Relaxed structures: P63/mmc Ti2InN(0001) on Pnma SrCaSn(100)

6 cells of Ti2InN(0001) on 1 of SrCaSn(100), with [1-100] along [010]; the film is strained by +4.5% and −3.1% in the plane and −0.3% along its normal. The learned potential PET-MAD placed the film on the substrate, for up to three pairs of terminations. DFT then relaxed up to 6 Å on each side of the interface, with the rest of the substrate held and the rest of the film rigid, and the same atoms of each slab alone.

The interface (12 Ca, 12 In, 12 N, 12 Sn, 12 Sr and 24 Ti atoms), relaxed in r2SCAN+rVV10:
84
Lattice="5.1412 0 0 0 9.6068 0 0 0 51.2" pbc="T T F"
Sr 1.284 7.885 6.56
Ca 1.282 3.959 7.195
Sn 3.857 5.95 7.814
Sn 1.285 1.097 8.406
Ca 3.857 9.056 9.051
Sr 3.857 3.086 10.02
Sr 1.288 6.578 10.45
Ca 1.284 0.694 11.56
Sn 3.856 8.554 12.261
Sn 1.285 3.751 12.495
Ca 3.856 5.484 13.227
Sr 3.856 1.752 14.3
Sr 1.285 7.855 14.664
Ca 1.285 4.123 15.737
Sn 3.856 5.856 16.47
Sn 1.285 1.053 16.703
Ca 3.856 8.927 17.436
Sr 3.856 3.052 18.509
Sr 1.285 6.555 18.872
Ca 1.285 0.68 19.945
Sn 3.856 8.554 20.678
Sn 1.285 3.751 20.912
Ca 3.856 5.484 21.645
Sr 3.856 1.752 22.718
Sr 1.285 7.855 23.081
Ca 1.285 4.123 24.154
Sn 3.856 5.856 24.887
Sn 1.285 1.053 25.12
Ca 3.849 8.912 25.86
Sr 3.848 3.069 26.873
Sr 1.272 6.505 27.356
Ca 1.269 0.538 28.377
Sn 3.837 8.484 29.014
Sn 1.263 3.731 29.37
Ca 3.82 5.641 30.24
Sr 3.844 1.859 30.498
Ti 1.441 3.362 33.027
Ti 3.962 8.18 32.995
Ti 1.415 0.235 33.098
Ti 1.414 6.544 33.058
Ti 3.957 4.975 33.219
Ti 3.954 1.785 33.296
N 0.551 8.182 34.119
N 3.113 0.145 34.229
N 0.568 4.987 34.191
N 3.115 6.608 34.214
N 0.574 1.778 34.251
N 3.103 3.395 34.276
Ti 4.847 0.127 35.314
Ti 2.259 1.785 35.349
Ti 4.877 3.396 35.332
Ti 2.255 4.992 35.321
Ti 4.852 6.623 35.29
Ti 2.265 8.18 35.285
In 1.456 0.183 37.695
In 4.027 1.784 37.695
In 1.456 3.385 37.695
In 4.027 4.986 37.695
In 1.456 6.588 37.695
In 4.027 8.189 37.695
Ti 4.87 0.177 40.047
Ti 2.3 1.778 40.047
Ti 4.87 3.38 40.047
Ti 2.3 4.981 40.047
Ti 4.87 6.582 40.047
Ti 2.3 8.183 40.047
N 3.145 0.177 41.143
N 0.575 1.778 41.143
N 3.145 3.379 41.143
N 0.575 4.981 41.143
N 3.145 6.582 41.143
N 0.575 8.183 41.143
Ti 1.424 0.175 42.236
Ti 3.995 1.776 42.236
Ti 1.424 3.377 42.236
Ti 3.995 4.979 42.236
Ti 1.424 6.58 42.236
Ti 3.995 8.181 42.236
In 4.864 0.165 44.697
In 2.293 1.766 44.697
In 4.864 3.367 44.697
In 2.293 4.968 44.697
In 4.864 6.569 44.697
In 2.293 8.17 44.697

The slab of Pnma SrCaSn(100) alone (12 Ca, 12 Sn and 12 Sr atoms), relaxed in r2SCAN+rVV10:
36
Lattice="5.1412 0 0 0 9.6068 0 0 0 38.4" pbc="T T F"
Sr 1.284 7.885 7.065
Ca 1.282 3.959 7.699
Sn 3.857 5.95 8.319
Sn 1.285 1.097 8.911
Ca 3.857 9.056 9.556
Sr 3.857 3.086 10.525
Sr 1.288 6.578 10.955
Ca 1.284 0.694 12.065
Sn 3.856 8.554 12.766
Sn 1.285 3.751 12.999
Ca 3.856 5.484 13.732
Sr 3.856 1.752 14.805
Sr 1.285 7.855 15.169
Ca 1.285 4.123 16.241
Sn 3.856 5.856 16.974
Sn 1.285 1.053 17.208
Ca 3.856 8.927 17.941
Sr 3.856 3.052 19.014
Sr 1.285 6.555 19.377
Ca 1.285 0.68 20.45
Sn 3.856 8.554 21.183
Sn 1.285 3.751 21.416
Ca 3.856 5.484 22.149
Sr 3.856 1.752 23.222
Sr 1.285 7.855 23.586
Ca 1.285 4.123 24.659
Sn 3.856 5.856 25.392
Sn 1.285 1.053 25.625
Ca 3.856 8.906 26.344
Sr 3.856 3.026 27.422
Sr 1.284 6.518 27.873
Ca 1.285 0.56 28.85
Sn 3.856 8.531 29.505
Sn 1.283 3.671 30.05
Ca 3.853 5.649 30.689
Sr 3.854 1.767 31.327

The strained slab of P63/mmc Ti2InN(0001) alone (12 In, 12 N and 24 Ti atoms), relaxed in r2SCAN+rVV10:
48
Lattice="5.1412 0 0 0 9.6068 0 0 0 25.6" pbc="T T F"
Ti 1.371 0.217 6.994
Ti 3.942 1.818 6.994
Ti 1.37 3.419 6.995
Ti 3.941 5.021 6.995
Ti 1.37 6.622 6.994
Ti 3.94 8.223 6.995
N 3.089 0.219 8.086
N 0.518 1.819 8.087
N 3.088 3.42 8.086
N 0.518 5.022 8.086
N 3.089 6.623 8.086
N 0.518 8.224 8.086
Ti 4.809 0.218 9.185
Ti 2.239 1.82 9.185
Ti 4.809 3.421 9.185
Ti 2.238 5.022 9.185
Ti 4.809 6.624 9.185
Ti 2.238 8.225 9.186
In 1.413 0.223 11.56
In 3.984 1.824 11.56
In 1.413 3.425 11.56
In 3.984 5.026 11.56
In 1.413 6.627 11.56
In 3.984 8.229 11.56
Ti 4.827 0.217 13.912
Ti 2.257 1.818 13.912
Ti 4.827 3.419 13.912
Ti 2.257 5.021 13.912
Ti 4.827 6.622 13.912
Ti 2.257 8.223 13.912
N 3.102 0.217 15.008
N 0.532 1.818 15.008
N 3.102 3.419 15.008
N 0.532 5.02 15.008
N 3.102 6.621 15.008
N 0.532 8.223 15.008
Ti 1.381 0.215 16.101
Ti 3.952 1.816 16.101
Ti 1.381 3.417 16.101
Ti 3.952 5.018 16.101
Ti 1.381 6.619 16.101
Ti 3.952 8.22 16.101
In 4.821 0.204 18.562
In 2.251 1.806 18.562
In 4.821 3.407 18.562
In 2.251 5.008 18.562
In 4.821 6.609 18.562
In 2.251 8.21 18.562

The interface (12 Ca, 12 In, 12 N, 12 Sn, 12 Sr and 24 Ti atoms), relaxed in r2SCAN+rVV10:
84
Lattice="5.1412 0 0 0 9.6068 0 0 0 51.84" pbc="T T F"
Sr 1.284 7.885 6.734
Ca 1.282 3.959 7.369
Sn 3.857 5.95 7.988
Sn 1.285 1.097 8.58
Ca 3.857 9.056 9.225
Sr 3.857 3.086 10.194
Sr 1.288 6.578 10.624
Ca 1.284 0.694 11.734
Sn 3.856 8.554 12.435
Sn 1.285 3.751 12.668
Ca 3.856 5.484 13.401
Sr 3.856 1.752 14.474
Sr 1.285 7.855 14.838
Ca 1.285 4.123 15.911
Sn 3.856 5.856 16.643
Sn 1.285 1.053 16.877
Ca 3.856 8.927 17.61
Sr 3.856 3.052 18.683
Sr 1.285 6.555 19.046
Ca 1.285 0.68 20.119
Sn 3.856 8.554 20.852
Sn 1.285 3.751 21.085
Ca 3.856 5.484 21.818
Sr 3.856 1.752 22.891
Sr 1.285 7.855 23.255
Ca 1.285 4.123 24.328
Sn 3.856 5.856 25.061
Sn 1.285 1.053 25.294
Ca 3.854 8.888 25.943
Sr 3.852 3.018 27.131
Sr 1.281 6.436 27.559
Ca 1.277 0.41 28.466
Sn 3.849 8.327 28.991
Sn 1.284 3.562 29.643
Ca 3.839 5.636 30.604
Sr 3.826 1.429 30.906
In 1.294 3.82 32.675
In 1.339 0.733 33.587
In 1.359 7.048 33.649
In 3.929 8.715 33.581
In 3.958 5.507 33.76
In 3.944 2.497 33.852
Ti 4.716 0.729 36.071
Ti 2.12 2.333 36.074
Ti 4.735 3.959 36.135
Ti 2.139 5.537 36.09
Ti 4.722 7.156 36.079
Ti 2.146 8.738 36.053
N 2.975 0.747 37.158
N 0.405 2.325 37.193
N 3.003 3.936 37.182
N 0.419 5.567 37.202
N 2.981 7.135 37.162
N 0.419 8.744 37.169
Ti 1.258 0.73 38.263
Ti 3.825 2.333 38.271
Ti 1.268 3.938 38.273
Ti 3.831 5.55 38.277
Ti 1.265 7.155 38.271
Ti 3.824 8.746 38.263
In 4.639 0.738 40.638
In 2.068 2.34 40.638
In 4.639 3.941 40.638
In 2.068 5.542 40.638
In 4.639 7.143 40.638
In 2.068 8.744 40.638
Ti 1.225 0.736 42.996
Ti 3.796 2.337 42.996
Ti 1.225 3.938 42.996
Ti 3.796 5.54 42.996
Ti 1.225 7.141 42.996
Ti 3.796 8.742 42.996
N 2.946 0.736 44.07
N 0.375 2.337 44.07
N 2.946 3.939 44.07
N 0.375 5.54 44.07
N 2.946 7.141 44.07
N 0.375 8.742 44.07
Ti 4.661 0.732 45.16
Ti 2.091 2.333 45.16
Ti 4.661 3.934 45.16
Ti 2.091 5.535 45.16
Ti 4.661 7.136 45.16
Ti 2.091 8.737 45.16

The strained slab of P63/mmc Ti2InN(0001) alone (12 In, 12 N and 24 Ti atoms), relaxed in r2SCAN+rVV10:
48
Lattice="5.1412 0 0 0 9.6068 0 0 0 25.6" pbc="T T F"
In 1.356 0.711 7.052
In 3.927 2.313 7.052
In 1.356 3.914 7.052
In 3.927 5.515 7.052
In 1.356 7.116 7.052
In 3.927 8.717 7.052
Ti 4.753 0.711 9.47
Ti 2.182 2.312 9.47
Ti 4.753 3.913 9.47
Ti 2.182 5.515 9.47
Ti 4.753 7.116 9.47
Ti 2.182 8.717 9.47
N 3.023 0.711 10.58
N 0.453 2.312 10.58
N 3.023 3.914 10.58
N 0.453 5.515 10.58
N 3.023 7.116 10.58
N 0.453 8.717 10.58
Ti 1.297 0.711 11.672
Ti 3.867 2.312 11.672
Ti 1.297 3.914 11.672
Ti 3.867 5.515 11.672
Ti 1.297 7.116 11.672
Ti 3.867 8.717 11.672
In 4.682 0.712 14.037
In 2.112 2.313 14.037
In 4.682 3.914 14.037
In 2.112 5.516 14.037
In 4.682 7.117 14.037
In 2.112 8.718 14.037
Ti 1.268 0.71 16.395
Ti 3.839 2.311 16.395
Ti 1.268 3.912 16.395
Ti 3.839 5.513 16.395
Ti 1.268 7.114 16.395
Ti 3.839 8.716 16.395
N 2.989 0.71 17.469
N 0.418 2.311 17.469
N 2.989 3.912 17.469
N 0.418 5.513 17.469
N 2.989 7.115 17.469
N 0.418 8.716 17.469
Ti 4.705 0.705 18.558
Ti 2.134 2.307 18.558
Ti 4.705 3.908 18.558
Ti 2.134 5.509 18.558
Ti 4.705 7.11 18.558
Ti 2.134 8.711 18.558
